Relaxed crystal structures

PaFe2Si2 (I4/mmm), relaxed in PBE:
{"group": "I4/mmm", "cell": {"a": 3.985, "c": 9.318}, "sites": [["Pa", "2a", 0, 0, 0], ["Fe", "4d", 0, 0.5, 0.25], ["Si", "4e", 0, 0, 0.3676]]}

LaTc2Si2 (I4/mmm), relaxed in PBE:
{"group": "I4/mmm", "cell": {"a": 4.22, "c": 10.353}, "sites": [["La", "2a", 0, 0, 0], ["Tc", "4d", 0, 0.5, 0.25], ["Si", "4e", 0, 0, 0.369]]}
